Relaxed structures from a DFT study of interstitial O near the interface of amorphous HfO2 on amorphous InGaZn4O7

They can include metastable forms and reference structures, such as a clean host or a free molecule. Learned potentials proposed many of the starting structures, and made any amorphous part.

A periodic cell (Ga11Hf40In11O158Zn44), relaxed in HSE06:
264
Lattice="11 0 0 0 11 0 0 0 26.5684" pbc="T T T"
O 4.372 8.605 0.118
O 10.935 7.109 0.536
O 2.933 6.467 0.643
In 1.465 2.503 0.851
O 6.759 8.956 0.911
O 9.706 9.491 0.87
Zn 7.338 7.094 1.106
Zn 0.151 10.78 1.058
O 6.161 5.545 1.331
Zn 5.907 1.777 1.421
Zn 2.845 8.363 1.422
O 1.263 4.466 1.454
O 1.848 9.959 1.509
O 5.152 10.966 1.517
In 7.976 10.492 1.57
O 10.865 1.575 2.023
Zn 4.409 6.036 1.961
Zn 3.312 0.061 2.168
Zn 10.168 7.911 2.172
O 7.822 1.412 2.299
O 2.626 1.869 2.471
Zn 5.526 9.143 2.5
O 5.412 3.211 2.593
O 8.895 4.11 2.69
Zn 6.916 4.365 2.708
Ga 9.302 2.35 2.769
O 8.433 7.232 2.78
O 4.215 7.811 2.868
Zn 1.477 5.169 3.195
O 3.455 5.42 3.606
O 7.042 9.942 3.57
Zn 0.989 1.848 3.72
In 3.743 3.212 3.728
O 0.119 6.503 3.655
O 10.259 9.168 3.914
O 3.985 10.585 4.02
In 9.05 5.694 4.122
Zn 5.785 0.226 4.391
O 1.735 3.532 4.428
Zn 8.214 8.655 4.408
O 9.967 1.877 4.504
O 7.099 4.878 4.626
Ga 3.623 7.051 4.594
O 2.189 8.351 4.598
Zn 10.142 10.938 4.724
Ga 0.402 7.949 4.769
O 5.021 2.082 5.04
O 1.279 0.304 5.097
Ga 2.738 10.031 5.176
Zn 6.37 3.369 5.497
O 8.287 7.188 5.665
O 5.056 7.395 5.69
Zn 1.058 4.686 5.908
O 10.055 4.96 5.857
Zn 9.578 3.063 6.099
Zn 6.53 6.152 6.08
O 8.907 10.427 6.118
O 2.387 6.087 6.27
O 6.02 10.858 6.382
Ga 1.198 1.348 6.65
O 0.085 7.933 6.572
O 7.779 2.429 6.741
Zn 4.684 1.316 6.771
Zn 5.365 8.987 6.753
Ga 7.692 0.518 6.945
O 0.478 2.993 6.923
O 5.373 4.525 6.893
O 3.304 9.506 6.888
In 9.47 6.57 7.319
O 2.865 1.13 7.4
Zn 10.191 9.57 7.359
Zn 3.719 5.311 7.491
Zn 2.001 7.664 7.548
O 0.13 0.294 7.714
O 7.647 5.537 7.994
In 6.596 3.677 8.425
O 6.348 8.349 8.355
O 5.256 2.04 8.502
Ga 2.676 10.463 8.476
Zn 0.655 3.896 8.718
O 10.684 5.577 8.731
O 9.394 8.396 8.74
O 7.705 0.27 8.752
O 3.505 6.903 8.845
O 1.474 9.091 8.841
O 2.621 4.158 8.901
Zn 3.332 2.365 9.204
Ga 0.267 0.928 9.444
Zn 4.644 8.359 9.476
Zn 5.758 0.547 9.611
In 6.758 6.475 9.614
O 4.21 10.259 9.598
O 2.066 0.786 9.824
O 10.703 2.596 9.81
In 7.705 9.354 9.8
O 5.369 4.915 10.021
In 10.931 8.942 10.271
Zn 8.27 1.368 10.435
O 7.384 3.138 10.407
In 3.322 5.526 10.449
O 10.134 10.881 10.38
Ga 10.281 5.928 10.461
O 8.438 6.125 10.884
O 6.093 8.016 10.854
O 4.083 2.099 11.037
O 6.921 0.004 11.093
O 0.515 7.141 11.067
Zn 5.579 3.362 11.344
In 3.363 0.003 11.534
O 8.943 8.875 11.473
Zn 8.43 4.285 11.657
O 10.43 4.566 11.714
Zn 10.771 2.641 11.765
O 1.634 9.842 11.925
O 3.73 6.975 11.999
O 2.321 4.633 12.075
Zn 2.071 7.989 12.134
Zn 9.444 10.622 12.228
O 9.094 1.602 12.304
Zn 2.748 2.695 12.383
Zn 8.323 7.402 12.553
Ga 5.183 7.974 12.567
O 4.744 9.768 12.592
Zn 6.402 10.801 12.95
O 1.026 1.85 12.962
O 5.147 4.018 13.142
Zn 0.531 5.497 13.081
O 6.553 7.031 13.403
O 3.738 0.966 13.462
O 8.183 4.104 13.585
Zn 3.475 5.097 13.646
O 1.434 7.153 13.748
Zn 1.082 10.876 13.683
O 6.553 1.624 13.809
O 10.263 9.966 13.836
Ga 8.278 2.276 13.862
O 9.591 6.667 13.87
Zn 6.485 5.099 13.958
O 7.22 9.563 14.247
Zn 10.793 8.121 14.341
O 2.939 3.211 14.384
O 10.919 4.289 14.639
Zn 4.097 10.286 14.613
Hf 4.806 2.276 14.669
O 4.541 8.219 14.707
O 2.201 9.749 14.905
Hf 1.122 2.709 14.965
O 9.286 1.553 15.219
Hf 9.297 5.294 15.388
O 3.076 5.78 15.435
Hf 2.591 7.731 15.415
Hf 8.813 10.239 15.356
Hf 6.531 7.874 15.51
O 0.985 0.886 15.6
O 7.277 5.91 15.59
O 5.032 3.912 15.941
O 4.809 0.732 16.013
O 8.525 8.305 16.101
O 0.682 7.843 16.163
O 8.261 3.828 16.341
O 7.668 0.244 16.601
O 10.356 9.931 16.557
O 1.795 3.35 16.791
Hf 1.364 10.312 16.877
O 5.409 6.6 17.002
O 5.894 9.135 16.981
Hf 3.352 4.66 17.122
Hf 8.703 2.007 17.201
O 9.847 6.023 17.184
O 2.931 8.803 17.186
Hf 6.547 4.764 17.308
O 6.604 2.367 17.449
Hf 10.171 8.034 17.501
Hf 5.907 0.179 17.673
O 1.995 0.743 18.068
O 10.212 3.463 18.118
Hf 4.535 8.007 18.151
O 10.17 0.991 18.255
O 2.977 6.253 18.315
Hf 0.918 2.324 18.484
O 4.87 4.254 18.465
O 7.27 3.01 18.56
O 0.372 9.43 18.639
O 7.651 5.837 18.736
O 8.769 8.71 18.914
O 7.549 0.459 19.041
O 4.802 9.944 18.953
O 2.323 3.811 19.189
Hf 9.498 5.072 19.184
O 5.116 1.507 19.323
O 0.325 6.929 19.34
Hf 9.374 10.643 19.58
O 5.622 7.457 19.826
Hf 4.188 3.229 20.085
Hf 1.851 5.699 20.056
Hf 7.658 7.693 20.266
O 8.639 3.626 20.435
Hf 1.064 8.768 20.376
O 0.68 1.983 20.488
Hf 7.2 1.957 20.546
O 2.408 10.309 20.564
Hf 4.357 10.966 20.574
O 10.947 4.683 20.687
O 2.735 7.567 20.658
O 9.036 1.128 20.922
O 8.983 6.407 20.904
O 5.865 3.459 21.144
O 10.877 10.338 21.053
O 3.337 1.665 21.212
O 3.538 4.996 21.192
O 8.329 9.519 21.286
O 6.146 0.472 21.5
Hf 10.112 2.754 21.526
Hf 4.67 7.369 21.666
Hf 1.6 0.703 21.851
O 4.714 9.417 21.895
O 6.714 7.941 22.147
O 10.931 7.997 22.072
O 1.365 5.936 22.314
Hf 10.199 5.898 22.452
O 7.692 2.471 22.686
O 5.688 5.887 22.675
Hf 6.596 9.967 22.742
Hf 9.862 9.872 22.837
O 10.851 1.164 22.93
O 1.682 3.246 22.951
Hf 6.479 4.083 23.015
O 1.64 9.726 23.005
Hf 2.906 4.673 23.13
O 10.256 3.944 23.164
O 8.24 5.484 23.426
O 3.54 7.282 23.362
Hf 1.515 7.711 23.456
O 8.259 10.875 23.572
O 4.571 3.486 23.656
O 2.357 0.991 23.796
O 8.797 8.282 23.788
Hf 7.092 7.061 24.107
O 5.692 0.578 24.277
Hf 0.511 2.456 24.495
O 10.928 6.722 24.463
O 6.032 8.869 24.505
Hf 7.713 1.495 24.654
O 10.77 9.663 24.718
O 2.431 5.673 24.849
Hf 4.039 1.875 24.873
Zn 9.114 4.134 24.879
O 7.165 3.575 24.987
Hf 1.825 10.426 25
O 9.513 2.093 25.073
O 5.579 6.107 25.269
O 2.122 8.405 25.28
Hf 3.886 7.151 25.459
O 2.365 2.905 25.596
Hf 9.834 8.097 25.632
O 10.955 4.11 25.711
O 3.632 0.022 25.784
O 8.182 6.988 25.907
O 0.793 0.874 26.046
Hf 5.534 10.179 26.072
O 7.263 0.379 26.326
Zn 5.889 4.396 26.286
O 5.088 2.602 26.389
Hf 1.067 5.632 26.39

A periodic cell (Ga11Hf40In11O158Zn44, charge -1, net moment 1 μB), relaxed in HSE06:
264
Lattice="11 0 0 0 11 0 0 0 26.5684" pbc="T T T"
O 4.358 8.608 0.094
O 10.926 7.122 0.542
O 2.928 6.465 0.623
In 1.476 2.522 0.838
O 6.747 8.951 0.897
O 9.695 9.504 0.877
Zn 0.14 10.793 1.048
Zn 7.339 7.094 1.093
O 6.158 5.55 1.332
Zn 5.908 1.762 1.395
O 1.277 4.48 1.444
Zn 2.84 8.364 1.409
O 1.84 9.961 1.482
O 5.142 10.955 1.519
In 7.955 10.487 1.569
O 10.871 1.586 2.013
Zn 4.403 6.037 1.952
Zn 3.304 0.054 2.159
Zn 10.156 7.921 2.176
O 7.826 1.405 2.303
O 2.627 1.867 2.453
Zn 5.514 9.13 2.487
O 5.41 3.198 2.566
O 8.89 4.103 2.685
Zn 6.907 4.354 2.705
Ga 9.304 2.344 2.766
O 8.426 7.223 2.777
O 4.196 7.806 2.86
Zn 1.48 5.159 3.194
O 3.462 5.402 3.59
O 7.032 9.922 3.564
Zn 0.993 1.833 3.713
In 3.754 3.196 3.72
O 0.115 6.482 3.661
O 10.256 9.148 3.92
O 3.962 10.587 4.02
In 9.044 5.683 4.121
Zn 5.771 0.189 4.402
O 1.74 3.515 4.416
Zn 8.203 8.648 4.422
O 9.972 1.863 4.497
O 7.094 4.859 4.624
Ga 3.605 7.022 4.606
O 2.181 8.338 4.585
Zn 10.139 10.925 4.724
Ga 0.399 7.928 4.775
O 5.029 2.067 5.032
O 1.268 0.285 5.092
Ga 2.73 10.011 5.181
Zn 6.383 3.347 5.515
O 8.286 7.168 5.666
O 5.051 7.376 5.683
Zn 1.054 4.665 5.893
O 10.051 4.936 5.855
Zn 9.578 3.037 6.101
Zn 6.523 6.133 6.082
O 8.89 10.403 6.103
O 2.393 6.069 6.218
O 6.003 10.814 6.385
O 0.089 7.915 6.58
Ga 1.199 1.32 6.653
O 7.785 2.397 6.734
Zn 4.688 1.291 6.763
Zn 5.319 8.933 6.832
Ga 7.672 0.486 6.949
O 0.486 2.972 6.914
O 5.383 4.505 6.898
O 3.28 9.463 6.892
In 9.47 6.545 7.323
O 2.87 1.083 7.382
Zn 10.177 9.557 7.35
Zn 3.725 5.304 7.464
Zn 2.017 7.654 7.556
O 0.106 0.288 7.712
O 7.655 5.514 8.002
O 6.281 8.296 8.416
O 5.268 2.017 8.481
In 6.591 3.665 8.455
Ga 2.694 10.434 8.493
Zn 0.672 3.871 8.711
O 10.696 5.549 8.726
O 9.36 8.38 8.717
O 7.691 0.241 8.752
O 3.495 6.847 8.78
O 2.632 4.123 8.891
O 1.461 9.087 8.854
Zn 3.356 2.346 9.215
Ga 0.282 0.915 9.446
In 6.783 6.463 9.633
O 4.218 10.216 9.62
Zn 5.745 0.562 9.663
Zn 4.576 8.269 9.683
O 2.084 0.785 9.811
O 10.725 2.587 9.824
In 7.666 9.335 9.814
O 5.408 4.892 10.057
In 10.877 8.926 10.24
Zn 8.307 1.341 10.438
O 7.414 3.106 10.416
In 3.348 5.492 10.433
O 10.123 10.887 10.37
Ga 10.311 5.894 10.463
O 8.475 6.071 10.895
O 6.226 8.003 10.927
O 4.181 2.04 11.003
O 0.508 7.147 11.038
O 6.953 10.991 11.106
Zn 5.626 3.335 11.415
O 8.97 8.852 11.463
In 3.387 10.993 11.542
O 3.746 7.279 11.577
Zn 8.481 4.234 11.677
O 10.509 4.559 11.739
Zn 10.827 2.627 11.782
O 1.635 9.898 11.951
O 2.563 4.588 12.13
Zn 2.032 8.018 12.083
Zn 9.427 10.61 12.223
O 9.139 1.599 12.332
Zn 2.913 2.628 12.479
Zn 8.322 7.379 12.543
Ga 5.169 7.953 12.602
O 4.772 9.76 12.602
O 1.096 1.887 12.982
Zn 6.426 10.761 12.961
O 5.228 3.939 13.24
Zn 0.374 5.566 13.194
O 3.81 0.976 13.445
O 6.554 6.988 13.412
O 8.225 4.059 13.592
O 1.453 7.149 13.694
Zn 1.058 10.884 13.681
O 6.58 1.55 13.789
Zn 3.549 4.916 13.8
O 10.248 9.961 13.823
Ga 8.298 2.236 13.909
O 9.609 6.641 13.887
Zn 6.565 5.065 13.984
O 7.271 9.525 14.259
Zn 10.789 8.134 14.379
Zn 3.997 10.195 14.525
O 3.045 3.107 14.551
O 4.491 8.112 14.607
O 10.921 4.287 14.715
Hf 4.949 2.149 14.858
O 2.102 9.676 14.905
Hf 1.167 2.716 14.978
O 9.193 1.468 15.305
Hf 2.524 7.671 15.415
Hf 8.856 10.224 15.392
Hf 9.323 5.316 15.517
O 3.059 5.729 15.47
Hf 6.554 7.867 15.504
O 0.98 0.896 15.592
O 7.298 5.92 15.622
O 4.542 0.463 15.983
O 5.067 3.887 16.063
O 0.619 7.54 16.145
O 8.528 8.271 16.143
O 8.251 3.843 16.351
O 10.473 9.784 16.465
O 6.454 1.983 16.571
O 7.619 0.099 16.669
O 1.723 3.399 16.826
O 5.826 9.106 16.939
Hf 1.407 10.367 16.906
O 5.366 6.603 16.983
Hf 3.332 4.659 17.184
O 2.868 8.788 17.17
Hf 8.553 2.032 17.338
Hf 6.546 4.818 17.363
O 9.772 5.979 17.358
Hf 5.8 0.15 17.569
Hf 10.236 7.987 17.578
O 2.034 0.808 18.07
Hf 4.49 7.995 18.138
O 10.183 0.945 18.151
O 10.125 3.389 18.246
O 2.977 6.282 18.331
Hf 0.89 2.352 18.471
O 4.878 4.304 18.507
O 0.39 9.518 18.64
O 7.547 3.399 18.69
O 7.522 6.057 18.766
O 7.608 0.736 18.944
O 8.776 8.815 18.897
O 4.762 9.952 18.92
O 5.083 1.568 19.2
O 2.319 3.854 19.168
Hf 9.124 4.861 19.264
O 0.446 7.106 19.354
Hf 9.396 10.723 19.571
O 5.566 7.53 19.828
Hf 4.169 3.258 20.083
Hf 1.807 5.744 20.059
Hf 7.635 7.748 20.194
Hf 1.081 8.825 20.389
Hf 4.389 0.026 20.522
O 0.754 1.989 20.468
Hf 7.242 2.118 20.523
O 10.892 4.728 20.62
O 2.438 10.36 20.563
O 2.732 7.594 20.72
O 8.968 6.47 20.834
O 9.092 1.294 20.861
O 8.581 3.783 20.925
O 5.834 3.527 21.135
O 10.871 10.391 21.052
O 3.388 1.691 21.237
O 3.483 4.984 21.204
O 8.337 9.628 21.279
O 6.208 0.502 21.364
Hf 10.255 2.806 21.565
Hf 4.67 7.457 21.682
Hf 1.641 0.725 21.862
O 4.718 9.505 21.897
O 6.73 8.015 22.108
O 10.913 8.014 22.071
O 1.322 5.927 22.303
Hf 10.14 5.921 22.399
O 5.693 5.957 22.663
Hf 6.618 10.047 22.688
O 7.48 2.388 22.765
Hf 9.869 9.894 22.839
O 10.86 1.189 22.928
O 1.623 3.199 22.879
Hf 6.485 4.128 23.008
O 1.61 9.737 22.998
Hf 2.85 4.64 23.108
O 10.274 3.985 23.214
O 8.235 5.525 23.398
O 3.529 7.329 23.367
Hf 1.497 7.704 23.443
O 8.271 10.894 23.603
O 4.553 3.529 23.653
O 2.378 0.988 23.799
O 8.813 8.295 23.771
Hf 7.085 7.113 24.076
O 5.675 0.584 24.254
Hf 0.484 2.467 24.514
O 10.921 6.735 24.473
O 6.043 8.904 24.475
Hf 7.68 1.527 24.659
O 10.76 9.695 24.737
O 2.406 5.686 24.815
Hf 4.049 1.885 24.851
Zn 9.115 4.176 24.899
O 7.189 3.642 25.001
Hf 1.822 10.428 25.001
O 9.499 2.11 25.065
O 5.582 6.135 25.257
O 2.099 8.41 25.274
Hf 3.876 7.149 25.439
O 2.358 2.931 25.559
Hf 9.833 8.109 25.624
O 10.946 4.114 25.747
O 3.628 0.041 25.791
O 8.176 7.01 25.889
O 0.795 0.893 26.042
Hf 5.523 10.179 26.05
O 7.218 0.402 26.342
Zn 5.893 4.422 26.279
O 5.103 2.613 26.361
Hf 1.061 5.654 26.381

A periodic cell (Ga11Hf40In11O158Zn44, charge -2), relaxed in HSE06:
264
Lattice="11 0 0 0 11 0 0 0 26.5684" pbc="T T T"
O 4.343 8.616 0.107
O 10.919 7.127 0.541
O 2.914 6.481 0.637
In 1.465 2.513 0.842
O 6.743 8.95 0.89
O 9.692 9.506 0.869
Zn 0.146 10.784 1.045
Zn 7.336 7.092 1.086
O 6.155 5.547 1.338
Zn 5.905 1.758 1.383
O 1.273 4.476 1.448
Zn 2.83 8.366 1.426
O 5.131 10.953 1.52
O 1.822 9.951 1.555
In 7.953 10.486 1.563
O 10.87 1.581 2.016
Zn 4.399 6.045 1.951
Zn 3.3 0.052 2.175
Zn 10.154 7.927 2.171
O 7.828 1.399 2.311
O 2.625 1.867 2.459
Zn 5.513 9.127 2.478
O 5.418 3.186 2.572
O 8.892 4.098 2.686
Zn 6.908 4.352 2.707
Ga 9.305 2.339 2.77
O 8.428 7.22 2.772
O 4.201 7.804 2.872
Zn 1.485 5.157 3.194
O 3.467 5.399 3.592
O 7.034 9.917 3.558
Zn 0.994 1.83 3.719
In 3.759 3.193 3.722
O 0.119 6.481 3.662
O 10.255 9.146 3.92
O 3.966 10.589 4.032
In 9.047 5.682 4.12
Zn 5.78 0.185 4.402
O 1.744 3.514 4.418
Zn 8.205 8.647 4.422
O 9.978 1.861 4.5
O 7.099 4.856 4.625
Ga 3.61 7.017 4.616
O 2.185 8.335 4.592
Zn 10.142 10.921 4.734
Ga 0.401 7.928 4.775
O 5.034 2.063 5.034
O 1.269 0.28 5.099
Ga 2.734 10.007 5.189
Zn 6.388 3.343 5.517
O 8.293 7.167 5.661
O 5.059 7.372 5.689
Zn 1.06 4.667 5.896
O 10.056 4.936 5.852
Zn 9.586 3.037 6.107
Zn 6.531 6.129 6.091
O 8.896 10.399 6.113
O 2.402 6.067 6.22
O 6.016 10.804 6.381
O 0.093 7.915 6.579
Ga 1.205 1.319 6.66
O 7.795 2.394 6.731
Zn 4.699 1.275 6.764
Zn 5.324 8.929 6.843
O 0.498 2.976 6.913
O 5.388 4.506 6.894
O 3.291 9.457 6.896
Ga 7.676 0.481 6.965
In 9.476 6.553 7.325
O 2.877 1.074 7.379
Zn 10.19 9.56 7.37
Zn 3.734 5.305 7.475
Zn 2.02 7.652 7.569
O 0.095 0.308 7.717
O 7.659 5.52 7.989
O 6.284 8.291 8.423
O 5.287 2.013 8.461
In 6.6 3.664 8.452
Ga 2.707 10.432 8.5
Zn 0.689 3.869 8.715
O 10.7 5.538 8.715
O 9.364 8.381 8.722
O 7.698 0.242 8.765
O 3.493 6.841 8.788
O 1.446 9.105 8.835
O 2.649 4.115 8.892
Zn 3.376 2.343 9.218
Ga 0.292 0.92 9.455
In 6.799 6.464 9.633
O 4.221 10.206 9.627
Zn 4.582 8.26 9.706
Zn 5.715 0.621 9.752
O 2.095 0.792 9.812
O 10.745 2.594 9.835
In 7.659 9.344 9.823
O 5.426 4.887 10.042
In 10.886 8.942 10.263
Zn 8.33 1.339 10.43
O 7.437 3.106 10.398
In 3.368 5.473 10.448
O 10.121 10.9 10.372
Ga 10.328 5.893 10.455
O 8.492 6.065 10.885
O 6.241 7.992 10.938
O 4.267 1.986 10.963
O 0.534 7.144 10.996
O 6.972 10.997 11.132
Zn 5.656 3.333 11.416
O 8.976 8.85 11.46
O 3.758 7.274 11.566
In 3.381 10.97 11.552
Zn 8.503 4.228 11.672
O 10.536 4.567 11.738
Zn 10.86 2.635 11.797
O 1.612 9.88 11.914
O 2.634 4.527 12.137
Zn 2.039 8.006 12.062
Zn 9.402 10.617 12.23
O 9.154 1.614 12.327
Zn 2.999 2.587 12.528
Zn 8.321 7.375 12.538
Ga 5.167 7.94 12.627
O 4.782 9.744 12.592
O 1.12 1.884 12.994
Zn 6.407 10.777 12.989
O 5.253 3.928 13.219
Zn 0.339 5.581 13.225
O 3.82 0.958 13.419
O 6.567 6.98 13.421
O 8.23 4.055 13.575
O 1.425 7.174 13.666
Zn 1.042 10.895 13.673
O 6.584 1.558 13.821
Zn 3.594 4.873 13.844
O 10.251 9.969 13.806
Ga 8.302 2.238 13.903
O 9.608 6.633 13.879
Zn 6.57 5.056 13.995
O 7.262 9.53 14.279
Zn 10.767 8.148 14.384
Zn 3.994 10.215 14.519
O 3.085 3.063 14.606
O 4.472 8.088 14.578
O 10.916 4.282 14.721
O 2.089 9.7 14.891
Hf 5.037 2.193 14.988
Hf 1.192 2.73 14.989
O 9.127 1.411 15.302
O 2.968 5.737 15.442
Hf 2.501 7.683 15.387
Hf 8.852 10.201 15.411
Hf 9.331 5.334 15.546
Hf 6.56 7.835 15.517
O 0.943 0.927 15.614
O 7.308 5.887 15.636
O 5.02 4.085 15.944
O 4.564 0.459 15.964
O 0.602 7.466 16.124
O 8.552 8.208 16.123
O 8.287 3.811 16.322
O 10.512 9.734 16.425
O 6.39 2.073 16.688
O 1.708 3.43 16.843
O 7.76 10.942 16.836
O 5.823 9.113 16.894
Hf 1.411 10.387 16.906
O 5.354 6.61 16.97
O 2.857 8.793 17.143
Hf 3.31 4.709 17.165
Hf 8.483 1.992 17.309
Hf 6.517 4.69 17.31
O 9.767 5.96 17.401
Hf 5.879 0.206 17.531
Hf 10.256 7.971 17.576
O 2.032 0.829 18.074
Hf 4.506 8.032 18.093
O 10.17 0.929 18.159
O 10.101 3.374 18.274
O 2.963 6.297 18.345
Hf 0.865 2.364 18.47
O 4.843 4.247 18.457
O 0.418 9.502 18.61
O 7.551 3.411 18.712
O 7.48 6.039 18.756
O 8.789 8.79 18.905
O 4.795 9.992 18.884
O 7.575 0.76 18.99
O 2.29 3.863 19.2
O 5.101 1.596 19.254
Hf 9.081 4.849 19.258
O 0.433 7.108 19.36
Hf 9.347 10.733 19.553
O 5.528 7.536 19.812
Hf 4.147 3.259 20.078
Hf 1.791 5.749 20.065
Hf 7.608 7.71 20.15
Hf 1.063 8.833 20.378
Hf 4.388 0.027 20.499
O 0.738 1.997 20.473
Hf 7.208 2.13 20.537
O 2.43 10.363 20.538
O 10.867 4.73 20.635
O 8.942 6.46 20.83
O 2.691 7.603 20.757
O 9.065 1.291 20.876
O 8.549 3.792 20.963
O 10.843 10.392 21.029
O 5.807 3.549 21.145
O 3.369 1.69 21.229
O 3.494 5.029 21.197
O 8.307 9.628 21.284
O 6.185 0.501 21.388
Hf 10.227 2.799 21.558
Hf 4.649 7.441 21.666
Hf 1.634 0.723 21.838
O 4.704 9.489 21.879
O 6.713 7.991 22.089
O 10.883 8.013 22.068
O 1.304 5.926 22.31
Hf 10.129 5.904 22.376
O 5.673 5.954 22.687
Hf 6.607 10.024 22.668
O 7.451 2.375 22.777
Hf 9.839 9.889 22.814
O 10.864 1.2 22.922
O 1.653 3.239 22.914
Hf 6.487 4.131 23.007
O 1.6 9.74 22.967
Hf 2.878 4.682 23.11
O 10.271 3.971 23.217
O 8.225 5.52 23.403
O 3.508 7.295 23.363
Hf 1.479 7.712 23.422
O 8.25 10.884 23.608
O 4.555 3.536 23.668
O 2.375 0.993 23.779
O 8.786 8.297 23.77
Hf 7.066 7.109 24.069
O 5.655 0.588 24.277
Hf 0.484 2.483 24.502
O 10.921 6.739 24.476
O 6.014 8.897 24.47
Hf 7.671 1.521 24.658
O 10.753 9.685 24.711
Hf 4.036 1.89 24.848
O 2.411 5.675 24.844
Zn 9.106 4.172 24.898
O 7.182 3.641 25.01
Hf 1.805 10.437 24.966
O 9.491 2.106 25.058
O 5.566 6.146 25.276
O 2.101 8.426 25.251
Hf 3.859 7.161 25.442
O 2.344 2.916 25.576
Hf 9.824 8.105 25.609
O 3.603 0.039 25.791
O 10.933 4.116 25.753
O 8.17 7.003 25.885
O 0.784 0.879 26.038
Hf 5.503 10.184 26.044
Zn 5.879 4.424 26.275
O 7.199 0.41 26.354
O 5.082 2.62 26.369
Hf 1.05 5.652 26.384
